Relaxed structures from a DFT study of Mn on Mo's site at the 1/2⟨111⟩ 71° mixed dislocation in Mo (Im-3m)

They can include metastable forms and reference structures, such as a clean host or a free molecule. Learned potentials proposed many of the starting structures, and made any amorphous part.

The defect in the dipole's cell (MnMo608), relaxed in PBEsol with the first 420 atoms held:
609
Lattice="37.2058 0 -0.4518 1.2365 31.0146 0.4354 0 0 8.1315" pbc="T T T"
Mo 25.064 1.937 -0.149
Mo 32.927 1.933 -0.083
Mo 28.993 4.07 -0.117
Mo 36.82 4.25 -0.085
Mo 21.181 4.267 -0.144
Mo 25.13 6.333 -0.12
Mo 32.86 6.316 -0.112
Mo 17.371 6.608 -0.111
Mo 28.992 8.49 -0.117
Mo 36.648 8.634 -0.127
Mo 21.357 8.67 -0.1
Mo 32.789 10.741 -0.128
Mo 25.204 10.775 -0.101
Mo 21.506 13.174 -0.055
Mo 13.905 9.036 0.001
Mo 17.725 11.089 -0.047
Mo 14.124 13.567 0.037
Mo 17.855 15.637 0.018
Mo 10.41 11.468 0.111
Mo 10.399 15.875 0.106
Mo 6.924 9.01 0.228
Mo 6.688 13.537 0.182
Mo 22.271 30.952 0.219
Mo 3.434 6.584 0.337
Mo 3.089 11.046 0.273
Mo 3.693 2.279 0.429
Mo 7.634 4.643 0.438
Mo 38.205 30.953 0.424
Mo 7.77 0.3 0.521
Mo 15.705 0.194 0.643
Mo 11.747 2.535 0.604
Mo 19.779 2.158 0.719
Mo 15.888 4.507 0.737
Mo 11.963 6.821 0.708
Mo 27.685 1.873 0.775
Mo 35.569 2.031 0.842
Mo 31.592 4.093 0.797
Mo 23.794 4.17 0.767
Mo 27.705 6.286 0.785
Mo 35.445 6.386 0.794
Mo 19.969 6.503 0.786
Mo 31.546 8.502 0.784
Mo 23.896 8.584 0.795
Mo 16.336 8.886 0.841
Mo 27.727 10.72 0.792
Mo 35.31 10.815 0.764
Mo 20.198 10.967 0.831
Mo 23.987 13.062 0.827
Mo 16.582 13.432 0.902
Mo 20.321 15.509 0.894
Mo 5.072 28.987 0.946
Mo 9.275 9.206 1.041
Mo 12.848 11.391 0.952
Mo 9.16 13.642 1.036
Mo 12.898 15.846 0.98
Mo 16.654 17.957 0.961
Mo 9.136 18.08 1.014
Mo 20.443 20.052 0.958
Mo 5.331 20.204 1.024
Mo 12.914 20.298 0.997
Mo 16.745 22.435 0.993
Mo 9.094 22.517 1.004
Mo 20.672 24.516 1.003
Mo 5.196 24.632 0.994
Mo 12.935 24.733 1.003
Mo 16.847 26.849 1.021
Mo 9.049 26.926 0.991
Mo 12.955 29.146 1.013
Mo 5.542 11.198 1.137
Mo 5.418 15.718 1.07
Mo 20.862 28.861 1.069
Mo 24.936 30.825 1.146
Mo 6.079 6.699 1.244
Mo 1.978 8.735 1.219
Mo 1.771 13.242 1.159
Mo 2.253 4.361 1.279
Mo 2.436 0.066 1.365
Mo 6.379 2.417 1.367
Mo 10.411 0.344 1.469
Mo 10.405 4.759 1.465
Mo 18.37 0.067 1.57
Mo 22.428 2.039 1.639
Mo 14.434 2.425 1.569
Mo 30.302 1.872 1.702
Mo 26.396 4.1 1.68
Mo 34.199 4.157 1.712
Mo 18.549 4.379 1.656
Mo 30.28 6.28 1.691
Mo 22.553 6.41 1.687
Mo 14.726 6.717 1.691
Mo 26.442 8.519 1.693
Mo 34.1 8.553 1.686
Mo 18.83 8.77 1.719
Mo 30.258 10.707 1.687
Mo 22.694 10.862 1.719
Mo 15.277 11.234 1.798
Mo 19.039 13.299 1.776
Mo 19.135 17.845 1.843
Mo 11.562 9.219 1.891
Mo 11.65 13.653 1.893
Mo 7.902 15.827 1.942
Mo 15.384 15.757 1.855
Mo 11.649 18.09 1.903
Mo 15.437 20.244 1.889
Mo 7.852 20.278 1.916
Mo 19.283 22.349 1.888
Mo 11.648 22.529 1.905
Mo 7.78 24.703 1.9
Mo 15.511 24.686 1.909
Mo 3.821 26.769 1.873
Mo 19.46 26.752 1.932
Mo 11.648 26.949 1.905
Mo 7.714 29.086 1.871
Mo 15.577 29.082 1.937
Mo 7.973 11.368 1.982
Mo 4.231 13.387 2.03
Mo 0.83 6.478 2.149
Mo 4.482 8.855 2.097
Mo 0.609 10.919 2.105
Mo 1.02 2.149 2.216
Mo 4.919 4.491 2.198
Mo 8.834 6.815 2.218
Mo 5.109 0.192 2.293
Mo 9.07 2.532 2.331
Mo 13.05 0.301 2.416
Mo 17.114 2.289 2.507
Mo 13.177 4.653 2.495
Mo 25.064 1.937 2.562
Mo 32.927 1.933 2.628
Mo 28.993 4.07 2.593
Mo 36.82 4.25 2.625
Mo 21.181 4.267 2.567
Mo 25.13 6.333 2.59
Mo 32.86 6.316 2.599
Mo 17.371 6.608 2.6
Mo 28.992 8.49 2.594
Mo 36.648 8.634 2.584
Mo 21.357 8.67 2.61
Mo 32.789 10.741 2.583
Mo 25.204 10.775 2.61
Mo 13.905 9.036 2.712
Mo 17.725 11.089 2.663
Mo 21.506 13.174 2.656
Mo 14.124 13.567 2.748
Mo 17.855 15.637 2.729
Mo 2.414 28.87 2.735
Mo 10.41 11.467 2.822
Mo 10.399 15.875 2.816
Mo 6.629 18.014 2.839
Mo 14.158 18.044 2.789
Mo 17.947 20.157 2.78
Mo 10.383 20.311 2.812
Mo 6.541 22.465 2.813
Mo 14.199 22.5 2.805
Mo 18.088 24.609 2.811
Mo 10.36 24.739 2.807
Mo 6.441 26.862 2.786
Mo 14.244 26.919 2.819
Mo 10.339 29.147 2.796
Mo 6.924 9.01 2.939
Mo 6.688 13.537 2.893
Mo 18.212 28.98 2.86
Mo 22.271 30.952 2.93
Mo 3.434 6.584 3.047
Mo 3.089 11.046 2.983
Mo 3.693 2.279 3.139
Mo 7.634 4.643 3.148
Mo 38.205 30.953 3.135
Mo 7.77 0.3 3.232
Mo 11.747 2.535 3.315
Mo 15.705 0.194 3.353
Mo 19.779 2.158 3.43
Mo 15.888 4.507 3.448
Mo 11.963 6.821 3.419
Mo 27.685 1.873 3.485
Mo 31.592 4.093 3.508
Mo 23.794 4.17 3.477
Mo 27.705 6.286 3.495
Mo 35.445 6.386 3.505
Mo 19.969 6.503 3.497
Mo 31.546 8.502 3.495
Mo 23.896 8.584 3.505
Mo 27.727 10.72 3.502
Mo 35.31 10.815 3.475
Mo 20.198 10.967 3.542
Mo 23.987 13.062 3.537
Mo 35.569 2.031 3.553
Mo 16.336 8.886 3.552
Mo 16.582 13.432 3.612
Mo 20.321 15.509 3.605
Mo 12.848 11.391 3.662
Mo 9.16 13.642 3.746
Mo 12.898 15.846 3.691
Mo 16.654 17.957 3.672
Mo 9.136 18.08 3.725
Mo 20.443 20.052 3.668
Mo 5.331 20.204 3.735
Mo 12.914 20.298 3.707
Mo 16.745 22.435 3.704
Mo 9.094 22.517 3.714
Mo 20.672 24.516 3.713
Mo 5.196 24.632 3.704
Mo 12.935 24.733 3.714
Mo 16.847 26.849 3.732
Mo 9.049 26.926 3.701
Mo 5.072 28.987 3.657
Mo 12.955 29.146 3.724
Mo 9.274 9.205 3.752
Mo 5.542 11.198 3.848
Mo 5.418 15.718 3.78
Mo 20.862 28.861 3.78
Mo 1.978 8.735 3.929
Mo 1.771 13.242 3.869
Mo 24.936 30.825 3.857
Mo 2.253 4.361 3.99
Mo 6.079 6.699 3.954
Mo 2.436 0.066 4.075
Mo 6.379 2.417 4.078
Mo 10.411 0.344 4.179
Mo 10.405 4.759 4.176
Mo 18.37 0.067 4.28
Mo 22.428 2.039 4.349
Mo 14.434 2.425 4.279
Mo 30.302 1.872 4.413
Mo 26.396 4.1 4.39
Mo 34.199 4.157 4.423
Mo 18.549 4.379 4.367
Mo 30.28 6.28 4.402
Mo 22.553 6.41 4.398
Mo 14.726 6.717 4.402
Mo 26.442 8.519 4.404
Mo 34.1 8.553 4.396
Mo 18.83 8.77 4.429
Mo 30.258 10.707 4.397
Mo 22.694 10.862 4.429
Mo 15.277 11.234 4.509
Mo 19.039 13.299 4.487
Mo 11.562 9.219 4.602
Mo 11.65 13.653 4.603
Mo 15.384 15.757 4.565
Mo 19.135 17.845 4.553
Mo 11.649 18.09 4.613
Mo 15.437 20.244 4.6
Mo 7.852 20.278 4.627
Mo 19.283 22.349 4.599
Mo 11.648 22.529 4.616
Mo 7.78 24.703 4.61
Mo 15.511 24.686 4.619
Mo 3.821 26.769 4.584
Mo 19.46 26.752 4.642
Mo 11.648 26.949 4.616
Mo 7.714 29.086 4.581
Mo 15.577 29.082 4.647
Mo 7.973 11.368 4.693
Mo 4.231 13.387 4.741
Mo 7.902 15.827 4.653
Mo 4.482 8.855 4.808
Mo 0.609 10.919 4.816
Mo 1.02 2.149 4.926
Mo 4.919 4.491 4.909
Mo 0.83 6.478 4.86
Mo 8.834 6.815 4.928
Mo 5.109 0.192 5.004
Mo 9.07 2.532 5.041
Mo 13.05 0.301 5.126
Mo 17.114 2.289 5.218
Mo 13.177 4.653 5.205
Mo 25.064 1.937 5.272
Mo 32.927 1.933 5.338
Mo 28.993 4.07 5.304
Mo 36.82 4.25 5.336
Mo 21.181 4.267 5.277
Mo 25.13 6.333 5.301
Mo 32.86 6.316 5.309
Mo 17.371 6.608 5.31
Mo 28.992 8.49 5.304
Mo 36.648 8.634 5.294
Mo 21.357 8.67 5.321
Mo 32.788 10.741 5.293
Mo 25.204 10.775 5.32
Mo 13.905 9.036 5.422
Mo 17.725 11.089 5.374
Mo 21.506 13.174 5.366
Mo 17.855 15.637 5.439
Mo 2.414 28.87 5.445
Mo 10.41 11.467 5.532
Mo 14.124 13.567 5.459
Mo 10.399 15.875 5.527
Mo 14.158 18.044 5.5
Mo 17.947 20.157 5.49
Mo 10.383 20.311 5.522
Mo 6.541 22.465 5.524
Mo 14.199 22.5 5.516
Mo 18.088 24.609 5.522
Mo 10.36 24.739 5.518
Mo 6.441 26.862 5.497
Mo 14.244 26.919 5.529
Mo 10.339 29.147 5.507
Mo 6.924 9.01 5.649
Mo 6.688 13.537 5.603
Mo 6.629 18.014 5.55
Mo 18.212 28.98 5.57
Mo 22.271 30.952 5.64
Mo 3.089 11.046 5.694
Mo 3.693 2.279 5.85
Mo 3.434 6.584 5.758
Mo 38.205 30.953 5.845
Mo 7.77 0.3 5.942
Mo 7.634 4.642 5.859
Mo 11.747 2.535 6.025
Mo 15.705 0.194 6.064
Mo 19.779 2.158 6.14
Mo 11.963 6.821 6.129
Mo 27.685 1.873 6.196
Mo 31.592 4.093 6.218
Mo 23.794 4.17 6.188
Mo 15.888 4.507 6.158
Mo 27.705 6.286 6.206
Mo 35.445 6.386 6.215
Mo 19.969 6.503 6.207
Mo 31.546 8.502 6.205
Mo 23.896 8.584 6.216
Mo 27.727 10.72 6.213
Mo 35.31 10.815 6.185
Mo 23.987 13.062 6.248
Mo 35.569 2.031 6.263
Mo 16.336 8.886 6.262
Mo 20.198 10.967 6.252
Mo 16.582 13.432 6.323
Mo 20.321 15.509 6.315
Mo 12.848 11.39 6.373
Mo 12.898 15.846 6.401
Mo 16.654 17.957 6.382
Mo 9.136 18.08 6.435
Mo 20.443 20.052 6.379
Mo 5.331 20.204 6.445
Mo 12.914 20.298 6.418
Mo 16.745 22.435 6.415
Mo 9.094 22.517 6.425
Mo 20.672 24.516 6.424
Mo 5.196 24.632 6.415
Mo 12.935 24.733 6.424
Mo 16.847 26.849 6.442
Mo 9.049 26.926 6.412
Mo 5.072 28.987 6.367
Mo 12.955 29.146 6.434
Mo 9.274 9.206 6.463
Mo 9.16 13.642 6.457
Mo 5.418 15.718 6.491
Mo 20.862 28.861 6.49
Mo 1.978 8.735 6.64
Mo 5.542 11.198 6.558
Mo 1.771 13.242 6.58
Mo 24.936 30.826 6.567
Mo 2.253 4.361 6.7
Mo 6.079 6.699 6.665
Mo 2.436 0.066 6.786
Mo 6.379 2.417 6.789
Mo 10.411 0.344 6.89
Mo 10.405 4.758 6.887
Mo 18.37 0.067 6.991
Mo 14.434 2.425 6.99
Mo 30.302 1.872 7.124
Mo 22.428 2.039 7.06
Mo 26.396 4.1 7.101
Mo 34.199 4.157 7.134
Mo 18.549 4.379 7.078
Mo 30.28 6.28 7.113
Mo 22.553 6.41 7.109
Mo 14.726 6.717 7.113
Mo 26.442 8.519 7.115
Mo 34.1 8.553 7.107
Mo 18.83 8.77 7.14
Mo 30.258 10.707 7.108
Mo 22.694 10.862 7.14
Mo 15.277 11.234 7.22
Mo 19.039 13.299 7.198
Mo 11.562 9.219 7.313
Mo 11.65 13.653 7.314
Mo 15.384 15.757 7.276
Mo 19.135 17.845 7.264
Mo 11.649 18.09 7.324
Mo 15.437 20.244 7.311
Mo 7.852 20.278 7.338
Mo 19.283 22.349 7.31
Mo 11.648 22.529 7.327
Mo 7.78 24.703 7.321
Mo 15.511 24.686 7.33
Mo 3.821 26.769 7.295
Mo 11.648 26.949 7.327
Mo 7.714 29.086 7.292
Mo 7.973 11.368 7.404
Mo 7.902 15.827 7.364
Mo 19.46 26.752 7.353
Mo 15.577 29.082 7.358
Mo 4.482 8.855 7.519
Mo 0.609 10.919 7.527
Mo 4.231 13.387 7.452
Mo 1.02 2.149 7.637
Mo 4.919 4.491 7.62
Mo 0.83 6.478 7.571
Mo 8.834 6.815 7.639
Mo 5.109 0.192 7.715
Mo 13.05 0.301 7.837
Mo 9.07 2.532 7.752
Mo 17.114 2.289 7.929
Mo 13.177 4.653 7.916
Mo 14.158 18.044 8.211
Mo 17.947 20.157 8.201
Mo 10.383 20.311 8.233
Mo 6.541 22.465 8.235
Mo 14.199 22.5 8.227
Mo 18.088 24.609 8.233
Mo 10.36 24.739 8.229
Mo 6.441 26.862 8.208
Mo 14.244 26.919 8.24
Mo 2.414 28.87 8.156
Mo 10.339 29.147 8.218
Mo 6.629 18.014 8.261
Mo 18.212 28.98 8.281
Mo 36.503 13.111 -0.169
Mo 32.738 15.19 -0.152
Mo 28.99 12.932 -0.113
Mo 25.26 15.272 -0.063
Mo 28.997 17.377 -0.095
Mo 21.608 17.725 0.013
Mo 25.387 19.805 -0.003
Mo 21.82 22.249 0.07
Mo 25.905 24.304 0.092
Mo 22.09 26.64 0.132
Mo 2.95 15.581 0.201
Mo 26.203 28.599 0.216
Mo 30.214 26.245 0.31
Mo 30.231 30.672 0.316
Mo 34.248 28.586 0.414
Mo 34.528 24.305 0.543
Mo 35.224 15.297 0.722
Mo 35.096 19.822 0.657
Mn 31.428 21.652 0.749
Mo 31.503 12.939 0.775
Mo 27.743 15.181 0.811
Mo 31.484 17.378 0.758
Mo 27.823 19.659 0.844
Mo 24.069 17.598 0.89
Mo 24.327 22.139 0.95
Mo 1.451 22.286 1.025
Mo 24.746 26.516 1.049
Mo 1.174 26.655 0.961
Mo 1.665 17.778 1.084
Mo 28.616 24.212 1.062
Mo 28.891 28.482 1.178
Mo 32.968 26.336 1.331
Mo 32.869 30.711 1.263
Mo 36.94 28.733 1.358
Mo 37.55 19.975 1.519
Mo 33.656 22.018 1.544
Mo 37.193 24.433 1.453
Mo 37.692 15.438 1.59
Mo 33.955 17.477 1.608
Mo 26.483 12.98 1.711
Mo 34.011 13.004 1.661
Mo 30.241 15.147 1.686
Mo 30.253 19.568 1.682
Mo 22.789 15.386 1.772
Mo 26.527 17.469 1.756
Mo 22.927 19.936 1.839
Mo 26.779 22 1.794
Mo 3.99 22.385 1.916
Mo 23.268 24.41 1.899
Mo 4.138 17.909 1.959
Mo 27.446 26.377 1.999
Mo 23.524 28.733 1.991
Mo 27.591 30.719 2.081
Mo 31.722 24.117 2.22
Mo 31.562 28.473 2.158
Mo 35.527 30.819 2.203
Mo 35.702 26.515 2.296
Mo 36.138 22.164 2.403
Mo 36.503 13.11 2.542
Mo 36.412 17.631 2.472
Mo 32.678 19.641 2.514
Mo 28.99 12.932 2.598
Mo 32.738 15.191 2.559
Mo 25.259 15.27 2.648
Mo 28.995 17.372 2.615
Mo 29.148 21.826 2.58
Mo 21.608 17.724 2.724
Mo 25.384 19.8 2.706
Mo 2.824 20.103 2.847
Mo 21.818 22.249 2.782
Mo 25.903 24.306 2.807
Mo 2.6 24.541 2.804
Mo 22.09 26.64 2.843
Mo 2.951 15.581 2.912
Mo 26.205 28.597 2.928
Mo 30.217 26.249 3.017
Mo 30.231 30.671 3.027
Mo 34.245 28.583 3.124
Mo 34.535 24.309 3.25
Mo 35.223 15.298 3.431
Mo 35.1 19.82 3.362
Mo 31.402 21.782 3.439
Mo 31.504 12.939 3.485
Mo 27.744 15.183 3.521
Mo 31.482 17.376 3.468
Mo 24.07 17.598 3.601
Mo 27.816 19.649 3.554
Mo 24.323 22.138 3.663
Mo 1.447 22.286 3.733
Mo 1.174 26.655 3.671
Mo 1.665 17.778 3.794
Mo 28.652 24.192 3.769
Mo 24.746 26.516 3.761
Mo 28.891 28.482 3.89
Mo 32.971 26.341 4.038
Mo 32.868 30.712 3.974
Mo 36.939 28.733 4.068
Mo 37.55 19.975 4.229
Mo 37.194 24.433 4.163
Mo 37.692 15.437 4.3
Mo 33.955 17.478 4.321
Mo 33.72 21.993 4.283
Mo 26.483 12.979 4.422
Mo 34.011 13.005 4.372
Mo 30.241 15.148 4.398
Mo 30.248 19.561 4.396
Mo 22.789 15.387 4.483
Mo 26.527 17.469 4.47
Mo 26.772 21.999 4.503
Mo 22.928 19.937 4.551
Mo 3.991 22.385 4.627
Mo 23.268 24.41 4.611
Mo 4.138 17.909 4.67
Mo 27.456 26.369 4.708
Mo 23.525 28.732 4.702
Mo 27.591 30.719 4.792
Mo 31.564 28.474 4.871
Mo 35.526 30.819 4.914
Mo 31.766 24.178 4.964
Mo 35.703 26.515 5.007
Mo 36.149 22.161 5.12
Mo 36.412 17.63 5.181
Mo 32.676 19.642 5.234
Mo 28.99 12.933 5.308
Mo 36.503 13.109 5.252
Mo 32.739 15.19 5.268
Mo 28.996 17.378 5.326
Mo 29.124 21.812 5.314
Mo 25.26 15.27 5.358
Mo 21.608 17.725 5.435
Mo 25.386 19.804 5.42
Mo 21.818 22.249 5.492
Mo 25.909 24.303 5.518
Mo 2.6 24.541 5.514
Mo 2.951 15.581 5.622
Mo 2.824 20.103 5.557
Mo 22.091 26.64 5.553
Mo 26.204 28.598 5.637
Mo 30.222 26.25 5.732
Mo 30.232 30.672 5.738
Mo 34.246 28.583 5.834
Mo 34.535 24.307 5.965
Mo 35.222 15.3 6.143
Mo 35.101 19.812 6.077
Mo 31.503 12.939 6.197
Mo 27.744 15.182 6.233
Mo 31.483 17.38 6.182
Mo 31.393 21.802 6.204
Mo 24.069 17.598 6.312
Mo 27.819 19.662 6.276
Mo 24.335 22.141 6.377
Mo 1.452 22.286 6.444
Mo 1.175 26.655 6.381
Mo 1.665 17.777 6.504
Mo 28.662 24.195 6.477
Mo 24.748 26.516 6.47
Mo 28.891 28.483 6.598
Mo 32.869 30.712 6.685
Mo 32.978 26.344 6.762
Mo 36.939 28.734 6.778
Mo 37.551 19.973 6.941
Mo 37.193 24.434 6.875
Mo 37.692 15.436 7.01
Mo 33.958 17.474 7.031
Mo 33.707 21.99 7.012
Mo 26.482 12.979 7.132
Mo 34.011 13.004 7.082
Mo 30.241 15.148 7.107
Mo 30.246 19.563 7.116
Mo 22.789 15.387 7.193
Mo 26.527 17.47 7.179
Mo 26.813 22.008 7.231
Mo 22.929 19.938 7.26
Mo 3.991 22.385 7.338
Mo 23.269 24.41 7.321
Mo 4.138 17.909 7.381
Mo 27.452 26.375 7.414
Mo 23.524 28.733 7.412
Mo 27.592 30.718 7.502
Mo 31.563 28.471 7.581
Mo 35.527 30.819 7.624
Mo 31.704 24.115 7.717
Mo 35.704 26.516 7.718
Mo 36.15 22.161 7.83
Mo 36.412 17.631 7.894
Mo 32.67 19.658 7.948
Mo 29.231 21.876 8.077
Mo 2.599 24.542 8.225
Mo 2.825 20.102 8.268
